Relaxed structures: amorphous Ge32Te58Se10

A learned potential made each cell by melting and quenching, and DFT then relaxed it at 0 K.

A cell of the glass, with its volume free (32 Ge, 10 Se and 58 Te atoms), relaxed in r2SCAN+rVV10:
100
Lattice="14.9786 0 0 0 14.9786 0 0 0 14.9786" pbc="T T T"
Te 4.075 5.47 0.07
Te 3.867 8.838 0.112
Te 3.373 11.672 0.072
Te 12.345 2.901 0.278
Te 11.724 7.086 0.549
Ge 9.307 12.735 0.666
Te 11.875 14.03 1.144
Te 7.654 14.787 1.133
Ge 13.427 8.898 1.429
Ge 12.611 4.971 1.88
Te 3.024 2.603 2.052
Ge 11.825 1.372 2.297
Te 0.202 5.393 2.345
Ge 7.402 10.521 2.443
Te 7.456 2.955 2.496
Te 11.439 10.258 2.492
Ge 0.56 14.665 2.481
Se 5.107 10.732 3.041
Te 3.024 0.098 3.193
Te 0.18 12.159 3.162
Ge 12.568 12.49 3.159
Ge 14.606 7.747 3.341
Te 8.492 8.329 3.393
Te 8.779 12.504 3.359
Ge 9.874 2.438 3.501
Te 5.979 7.172 3.513
Te 14.022 1.439 3.776
Te 11.045 4.702 4.039
Ge 6.533 4.713 4.257
Se 1.578 8.531 4.495
Te 3.962 4.375 4.849
Se 12.758 7.514 4.872
Se 11.885 13.271 5.271
Se 9.621 0.98 5.355
Ge 5.119 10.691 5.423
Se 0.245 4.391 5.608
Se 3.397 12.251 5.823
Ge 14.288 13.589 5.897
Te 5.807 0.86 6.149
Te 4.582 8.241 6.242
Te 8.036 4.762 6.366
Ge 13.725 5.993 6.452
Ge 7.999 2.167 6.656
Ge 0.866 9.252 6.73
Te 13.801 10.917 6.671
Te 1.773 1.16 6.754
Te 7.176 11.461 6.889
Ge 14.303 2.782 7.196
Te 10.533 8.882 7.391
Te 4.124 4.569 7.617
Te 11.826 4.726 7.75
Te 7.834 8.921 7.809
Ge 4.12 1.953 7.87
Se 13.321 14.773 8.093
Te 0.171 7.196 8.219
Te 3.018 9.445 8.346
Ge 3.909 12.13 8.264
Ge 0.598 0.098 8.853
Te 9.294 1.815 8.873
Ge 13.404 12.409 9.29
Te 10.47 12.597 9.274
Te 1.424 12.715 9.491
Te 0.442 3.889 9.593
Ge 10.993 10.068 9.662
Te 6.299 14.319 10.077
Ge 12.929 4.736 10.177
Te 7.532 3.169 10.446
Te 13.503 9.575 10.366
Te 4.191 1.166 10.47
Te 8.704 5.734 10.632
Te 0.428 1.522 11.052
Te 3.792 4.32 11.061
Te 5.725 8.346 11.135
Se 11.659 2.994 11.265
Te 9.355 9.144 11.475
Te 5.416 12.119 11.526
Te 2.083 6.527 11.712
Se 2.075 10.244 11.692
Ge 10.416 12.895 12.123
Te 12.72 6.452 12.202
Te 13.127 13.209 12.283
Ge 10.634 4.877 12.395
Ge 6.618 6.213 12.477
Ge 3.532 8.567 12.512
Ge 2.794 12.55 12.451
Ge 13.168 10.629 12.756
Te 10.308 0.491 12.946
Ge 5.424 4.012 13.178
Te 7.627 0.881 13.502
Te 4.27 0.661 13.578
Te 0.668 3.575 13.666
Te 10.825 9.964 13.717
Ge 5.771 12.941 14.326
Ge 1.51 6.029 14.388
Te 8.065 7.095 14.469
Te 14.969 9.8 14.467
Ge 2.189 1.746 14.704
Te 9.267 4.599 14.656
Te 7.348 10.65 14.821
Te 0.406 14.817 14.883

A cell of the glass, with its volume free (32 Ge, 10 Se and 58 Te atoms), relaxed in r2SCAN+rVV10:
100
Lattice="14.9996 0 0 0 14.9996 0 0 0 14.9996" pbc="T T T"
Ge 5.558 11.437 0.041
Te 14.96 6.643 0.19
Ge 12.031 10.132 0.198
Te 2.207 2.194 0.311
Se 3.927 13.427 0.338
Te 3.876 9.31 0.561
Te 10.018 11.723 0.813
Ge 1.918 11.842 0.922
Ge 5.5 2.55 0.982
Te 7.199 0.465 1.196
Te 7.716 4.439 1.235
Ge 0.299 9.305 1.177
Se 7.694 8.381 1.428
Te 14.998 13.962 1.506
Ge 11.62 5.821 1.922
Ge 0.455 4.584 1.957
Te 10.814 2.999 2.223
Se 6.543 12.061 2.25
Te 12.789 9.002 2.395
Te 2.017 0.907 2.78
Ge 7.47 6.481 2.893
Te 13.225 1.788 3.059
Ge 3.351 9.622 3.059
Ge 7.258 10.002 3.093
Te 2.655 5.55 3.258
Se 2.737 11.89 3.292
Ge 10.514 12.081 3.425
Te 4.389 2.573 3.512
Te 13.679 5.869 3.723
Se 9.737 14.253 3.862
Te 9.945 6.555 4.004
Te 1.576 8.017 4.128
Te 13.055 11.854 4.151
Ge 9.927 3.965 4.535
Se 7.727 3.082 4.795
Ge 5.629 6.401 4.757
Te 5.38 9.132 4.755
Te 5.498 0.147 4.861
Ge 13.493 3.57 4.941
Te 9.112 10.387 4.865
Te 13.272 14.186 5.763
Te 0.836 10.733 6.034
Te 0.669 3.309 6.348
Ge 10.218 14.642 6.281
Te 11.463 3.61 6.577
Te 7.434 13.557 6.589
Te 7.427 6.618 6.845
Ge 7.159 4.048 6.932
Te 14.579 6.689 7.223
Ge 4.761 1.028 7.259
Te 4.595 3.62 7.274
Te 4.577 11.545 7.38
Te 10.32 12.286 7.671
Te 12.686 8.565 7.85
Te 3.481 7.662 7.98
Ge 2.495 10.049 7.968
Ge 14.193 10.704 8.046
Ge 12.817 12.784 7.954
Te 14.384 1.75 8.307
Te 8.608 2.674 8.597
Te 2.68 0.15 8.655
Te 6.902 10.165 8.728
Te 6.624 14.79 8.914
Ge 4.41 13.298 9.315
Ge 5.769 7.723 9.437
Te 9.586 9.141 9.491
Ge 14.714 5.574 9.614
Te 12.973 3.62 9.852
Te 1.013 10.905 9.956
Te 13.251 14.224 10.129
Te 2.012 4.418 10.163
Te 9.151 6.358 10.446
Te 10.842 0.678 10.781
Te 5.468 4.407 10.787
Ge 8.053 3.939 10.878
Te 14.089 7.268 11.448
Te 4.582 11.93 11.54
Te 11.47 11.797 11.599
Te 1.827 7.941 11.749
Se 4.689 8.313 11.853
Ge 9.813 9.822 12.01
Te 1.228 14.241 12.303
Te 5.01 1.094 12.441
Se 1.237 3.922 12.536
Ge 5.555 6.249 12.636
Ge 7.909 7.063 12.701
Ge 10.404 13.926 12.658
Te 8.973 2.245 12.785
Se 8.095 13.313 12.802
Se 7.645 9.455 12.884
Ge 3.694 13.907 13.003
Te 11.404 8.176 13.407
Ge 1.946 6.044 13.542
Ge 7.256 0.418 13.617
Te 13.169 1.688 13.77
Te 14.236 10.722 14.029
Ge 0.385 0.482 14.44
Te 9.612 6.191 14.501
Te 4.245 5.612 14.786
Te 11.571 14.709 14.903

A cell of the glass, with its volume free (32 Ge, 10 Se and 58 Te atoms), relaxed in r2SCAN+rVV10:
100
Lattice="14.8656 0 0 0 14.8656 0 0 0 14.8656" pbc="T T T"
Ge 9.158 3.732 0.011
Te 3.283 11.103 0.008
Te 11.499 8.472 0.168
Ge 11.162 0.505 0.295
Ge 1.368 0.608 0.351
Ge 0.913 7.677 0.541
Te 3.452 7.248 0.616
Ge 12.121 5.851 0.931
Se 3.656 14.678 0.856
Te 5.053 3.616 1.099
Te 10.927 12.891 1.082
Te 8.901 1.442 1.276
Te 8.623 5.902 1.358
Te 5.661 11.572 1.465
Te 12.922 2.08 1.571
Te 14.151 12.031 1.573
Ge 12.89 9.749 2.117
Ge 3.314 5.198 2.235
Ge 4.218 1.493 2.344
Te 1.786 11.16 2.411
Te 1.055 3.944 2.707
Te 14.643 7.942 2.889
Te 8.96 9.849 2.945
Te 8.248 12.472 3.461
Te 6.313 0.69 3.661
Te 4.932 10.105 3.725
Te 0.959 14.623 3.739
Ge 9.379 5.234 3.774
Ge 13.471 0.93 3.872
Ge 2.321 1.986 3.872
Se 11.276 9.701 3.959
Te 11.907 5.762 4.186
Se 4.096 6.201 4.253
Se 11.664 14.269 4.309
Se 9.137 2.991 4.397
Ge 6.679 3.34 4.632
Te 7.559 6.603 5.107
Ge 6.247 11.832 5.191
Te 4.959 14.119 5.747
Te 13.642 2.72 5.817
Te 13.959 11.266 5.767
Ge 2.814 5.224 6.012
Te 0.488 6.394 6.053
Te 3.057 2.599 6.296
Ge 12.063 12.981 6.286
Te 9.372 7.93 6.728
Te 2.341 9.892 6.797
Te 11.077 5.797 6.945
Se 9.982 12.035 6.853
Ge 10.734 1.387 7.005
Ge 1.647 12.642 7.107
Te 8.701 14.361 7.086
Te 6.93 2.524 7.221
Te 6.726 10.362 7.393
Te 14.743 0.876 7.543
Te 13.387 9.291 7.631
Te 4.239 6.195 7.989
Ge 8.875 4.156 8.123
Ge 4.297 10.783 8.278
Se 4.054 13.135 8.336
Te 14.839 5.041 8.417
Te 12.368 14.522 8.414
Ge 0.867 9.497 9.116
Ge 5.545 3.954 9.273
Ge 1.822 6.836 9.302
Te 10.491 2.65 9.455
Te 0.401 12.438 9.538
Te 7.588 5.787 9.661
Ge 11.019 11.283 9.814
Te 9.999 8.798 10.242
Te 2.566 1.129 10.274
Ge 6.481 9.106 10.339
Te 6.515 0.948 10.374
Te 8.844 12.79 10.526
Te 3.848 9.756 10.604
Te 12.738 7.376 10.948
Ge 2.69 13.191 10.883
Se 14.066 3.718 11.128
Se 2.3 5.984 11.556
Ge 7.226 11.094 11.728
Ge 0.691 2.059 11.972
Ge 14.828 5.887 11.958
Te 4.471 2.02 12.154
Te 12.424 11.54 12.266
Te 13.96 0.089 12.439
Te 10.697 0.768 12.448
Te 6.542 7.393 12.388
Ge 8.044 1.054 12.495
Te 5.423 12.757 12.69
Ge 9.206 7.961 12.753
Te 7.484 3.576 12.915
Ge 13.01 9.1 12.938
Ge 10.017 12.626 13.298
Te 1.215 13.381 13.383
Te 0.674 9.397 13.483
Se 2.058 2.71 13.768
Te 11.447 4.218 13.769
Te 8.514 10.349 13.899
Te 7.17 14.274 14.366
Te 14.632 5.451 14.633

A cell of the glass, with its volume free (32 Ge, 10 Se and 58 Te atoms), relaxed in r2SCAN+rVV10:
100
Lattice="14.8986 0 0 0 14.8986 0 0 0 14.8986" pbc="T T T"
Te 4.041 4.041 0.316
Ge 7.588 5.739 0.4
Te 2.041 13.499 0.481
Te 11.199 13.472 0.507
Ge 3.964 6.636 0.594
Te 13.786 14.605 0.607
Te 4.667 13.248 1.219
Ge 8.019 10.221 1.286
Ge 6.553 2.239 1.384
Se 6.097 7.445 1.37
Te 4.673 10.53 1.499
Ge 1.407 3.592 1.563
Se 10.389 9.589 1.554
Te 2.063 7.61 2.075
Se 7.656 14.896 2.137
Te 8.43 4.072 2.265
Ge 11.415 11.536 2.3
Te 14.74 5.468 2.694
Te 13.939 10.64 2.67
Ge 14.815 13.906 3.011
Ge 10.156 0.286 3.104
Te 1.312 1.516 3.292
Te 12.464 3.791 3.448
Se 5.259 2.251 3.619
Te 7.642 11.423 3.746
Te 1.964 10.789 4.2
Ge 6.822 0.556 4.321
Te 4.344 5.695 4.272
Te 10.026 12.649 4.403
Te 11.523 7.548 4.493
Ge 14.029 2.071 4.663
Ge 6.744 4.266 4.707
Te 7.765 7.362 4.741
Te 12.798 14.669 4.77
Ge 13.417 9.255 4.927
Te 8.895 1.572 5.402
Te 5.599 13.387 5.43
Te 4.39 10.211 5.498
Te 2.02 4.438 5.627
Ge 5.333 7.676 5.625
Ge 12.802 5.461 5.72
Te 0.65 8.011 5.871
Ge 0.669 11.839 6.315
Te 12.972 11.295 6.526
Te 0.935 14.403 6.582
Ge 9.24 7.121 6.948
Te 14.751 2.917 7.002
Te 5.605 3.045 7.216
Te 10.541 4.586 7.253
Te 3.711 14.585 7.33
Te 9.808 9.685 7.526
Ge 3.419 4.305 7.816
Te 14.452 6.608 8.029
Te 11.878 2.001 8.115
Ge 5.532 7.494 8.076
Te 1.684 10.754 8.442
Se 7.614 6.58 8.787
Ge 12.184 9.204 8.84
Te 5.781 9.974 8.833
Te 9.675 0.523 8.941
Se 3.654 6.379 9.045
Te 6.311 14.199 9.294
Ge 3.92 12.691 9.36
Te 2.247 2.71 9.457
Te 6.835 3.412 9.709
Ge 8.227 9.258 9.788
Te 12.756 13.322 9.825
Ge 11.378 4.874 9.854
Ge 0.254 12.272 10.157
Te 0.295 8.285 10.261
Ge 11.377 11.1 10.428
Se 8.976 11.838 10.44
Te 11.079 7.417 10.776
Te 1.959 14.236 10.861
Ge 6.144 1.187 11.029
Te 13.862 4.386 10.961
Ge 9.704 1.507 11.342
Ge 3.622 3.729 11.532
Te 9.415 4.114 11.488
Ge 13.538 6.905 11.71
Te 0.307 10.911 12.447
Se 4.505 11.805 12.454
Se 7.865 0.692 12.615
Te 4.068 1.253 12.636
Te 7.349 8.893 12.725
Ge 9.01 10.993 12.727
Te 11.77 1.025 12.829
Se 11.335 10.534 12.816
Te 1.349 4.693 12.861
Ge 2.281 12.567 12.941
Te 3.368 7.83 13.172
Te 6.208 4.72 13.355
Ge 5.062 9.897 13.815
Te 9.695 6.786 14.146
Te 13.857 7.517 14.208
Te 0.065 2.705 14.352
Ge 1.233 8.994 14.646
Te 8.155 12.484 14.632
Te 11.679 4.944 14.846
Te 10.478 2.432 14.873

A cell of the glass, with its volume free (32 Ge, 10 Se and 58 Te atoms), relaxed in r2SCAN+rVV10:
100
Lattice="14.9417 0 0 0 14.9417 0 0 0 14.9417" pbc="T T T"
Te 13.942 12.248 0.201
Ge 5.015 12.414 0.219
Se 8.085 6.083 0.362
Se 3.523 2.051 1.004
Te 14.848 8.086 1.006
Te 12.844 3.274 1.135
Ge 3.08 11.316 1.35
Ge 5.829 1.406 1.368
Te 9.345 0.654 1.528
Se 1.999 13.62 1.532
Ge 4.04 8.041 1.588
Te 4.779 5.549 1.863
Te 6.104 9.683 2.077
Ge 11.655 11.663 2.279
Te 5.924 13.871 2.322
Se 10.187 9.568 2.43
Ge 14.692 2.079 2.774
Te 13.442 14.596 2.801
Ge 3.411 14.836 3.243
Ge 11.874 4.395 3.26
Se 12.527 6.657 3.27
Se 2.574 8.49 3.42
Ge 8.601 1.961 3.628
Te 6.051 2.61 3.651
Ge 10.271 7.519 3.835
Ge 8.143 10.932 3.812
Te 9.344 4.469 3.851
Te 1.989 4.486 3.985
Te 13.623 10.813 4.05
Te 9.956 13.092 4.083
Ge 3.15 6.689 4.904
Ge 14.472 13.317 4.877
Te 2.398 12.844 4.958
Te 13.235 2.93 5.062
Te 5.701 6.442 5.207
Ge 0.151 4.679 5.83
Te 14.517 7.224 5.793
Te 8.828 0.612 5.865
Te 6.5 12.158 6.024
Te 4.448 10.306 6.285
Ge 12.31 10.544 6.329
Te 11.003 8.255 6.439
Te 8.532 9.864 6.37
Te 3.781 1.852 6.498
Ge 10.21 11.965 6.453
Ge 2.595 14.533 6.98
Te 2.024 7.595 7.113
Te 0.018 0.186 7.224
Te 7.875 2.831 7.403
Te 5.474 8.056 7.565
Te 14.453 10.772 7.837
Te 12.007 14.372 7.93
Te 0.892 4.412 8.335
Te 8.445 6.142 8.459
Te 9.379 13.491 8.496
Te 11.508 3.174 8.722
Ge 4.292 2.627 8.988
Te 3.815 13.559 9.049
Ge 0.273 2.002 9.111
Se 4.458 4.966 9.161
Ge 13.048 12.391 9.342
Te 6.657 1.533 9.52
Ge 10.394 5.243 9.902
Te 10.837 11.105 10.044
Te 1.988 11.763 10.028
Te 12.49 6.771 10.266
Te 5.02 9.464 10.331
Ge 6.659 4.933 10.424
Ge 13.119 2.152 10.526
Te 2.393 1.506 10.743
Te 14.769 13.341 11.088
Te 9.667 0.498 11.259
Ge 6.247 7.371 11.295
Ge 12.102 9.13 11.279
Te 6.86 11.683 11.33
Te 14.742 9.482 11.652
Se 14.017 4.02 11.81
Te 8.634 8.457 11.941
Te 9.568 4.126 12.131
Te 12.296 0.136 12.21
Te 1.243 6.861 12.498
Ge 1.023 2.945 12.633
Te 5.545 3.585 12.962
Te 8.502 13.538 12.969
Te 4.428 14.032 13.134
Ge 9.363 6.393 13.345
Se 5.038 7.561 13.388
Te 2.417 10.718 13.725
Te 11.297 9.432 13.919
Te 11.192 12.656 14.025
Te 0.254 0.908 14.09
Ge 13.967 9.851 14.179
Te 6.8 10.74 14.249
Te 2.077 4.681 14.278
Se 11.503 6.829 14.345
Ge 14.3 5.753 14.353
Ge 5.902 5.648 14.459
Te 7.625 2.134 14.588
Ge 2.285 8.283 14.598
Ge 2.693 0.18 14.706

A cell of the glass, with its volume free (32 Ge, 10 Se and 58 Te atoms), relaxed in r2SCAN+rVV10:
100
Lattice="15.0007 0 0 0 15.0007 0 0 0 15.0007" pbc="T T T"
Te 3.145 0.484 0.674
Te 11.162 9.072 0.727
Se 13.275 5.037 0.763
Te 2.705 5.393 0.81
Ge 4.663 13.381 0.825
Te 13.817 0.892 0.903
Te 6.828 2.155 1.041
Te 9.174 5.746 1.089
Ge 9.27 3.144 1.178
Ge 1.845 7.817 1.286
Te 9.646 14.021 1.283
Te 5.311 6.022 1.518
Te 2.798 11.626 1.606
Te 4.076 9.072 2.029
Te 14.191 10.188 2.396
Ge 7.579 0.134 2.579
Te 7.584 8.769 2.799
Se 5.9 13.414 2.82
Ge 12.328 1.079 3.052
Te 0.007 7.518 3.102
Te 4.29 2.515 3.403
Te 11.327 13.68 3.442
Te 10.421 2.793 3.493
Ge 8.878 6.62 3.559
Te 9.43 10.641 3.553
Ge 5.16 4.933 3.927
Ge 1.446 5.058 4.394
Te 11.285 6.941 4.581
Te 14.265 1.763 4.657
Se 13.292 10.797 4.726
Te 7.59 4.813 4.869
Te 1.578 13.268 4.851
Te 7.938 0.833 5.087
Te 3.542 6.492 5.334
Te 2.476 2.731 5.466
Ge 0.524 10.879 5.617
Te 8.093 11.83 5.624
Ge 1.727 8.611 6.198
Te 4.119 10.634 6.216
Te 5.594 14.827 6.359
Te 13.028 3.439 6.519
Ge 0.021 5.192 6.47
Te 14.028 7.589 6.763
Ge 14.625 14.043 6.751
Ge 10.604 7.706 6.969
Te 11.696 14.632 6.982
Se 8.233 7.916 7.227
Ge 2.891 12.818 7.241
Ge 8.739 10.23 7.55
Te 4.73 2.079 7.661
Te 11.35 10.114 7.709
Te 8.773 3.314 7.771
Te 0.397 11.724 8.13
Te 9.316 14.1 8.369
Te 1.048 4.237 8.693
Se 0.185 0.64 8.754
Te 11.77 6.166 8.806
Te 4.876 9.915 8.809
Te 5.219 5.482 8.865
Te 1.984 8.614 8.935
Ge 12.878 0.167 9.281
Te 7.316 11.446 9.309
Ge 2.702 6.113 9.363
Ge 9.423 1.454 9.473
Te 9.361 5.06 9.854
Te 4.844 13.729 10
Ge 5.353 1.29 10.178
Te 11.748 2.196 10.468
Ge 0.669 13.712 10.588
Ge 11.015 8.539 10.657
Se 13.121 13.222 10.712
Te 7.667 1.859 11.436
Ge 5.31 6.193 11.37
Te 6.47 8.595 11.531
Te 13.352 9.511 11.748
Te 3.626 2.402 11.824
Te 14.327 5.707 11.852
Te 2.755 6.246 11.987
Se 9.986 13.895 12.137
Te 2.789 11.07 12.235
Te 9.46 10.545 12.431
Ge 4.135 13.265 12.408
Te 14.714 3.056 12.527
Te 10.772 6.469 12.625
Ge 12.26 14.602 12.762
Se 0.557 14.823 12.831
Ge 2.865 0.258 13.093
Te 6.916 5.011 13.079
Ge 8.81 0.323 13.643
Ge 11.834 10.551 13.619
Te 10.475 2.63 13.859
Ge 9.453 8.344 13.886
Se 6.009 13.052 13.905
Ge 13.194 6.913 14.046
Te 5.05 9.11 13.991
Ge 7.111 7.479 14.058
Ge 1.09 11.44 14.36
Se 0.675 8.956 14.543
Ge 13.12 3.035 14.59
Te 12.715 12.696 14.678
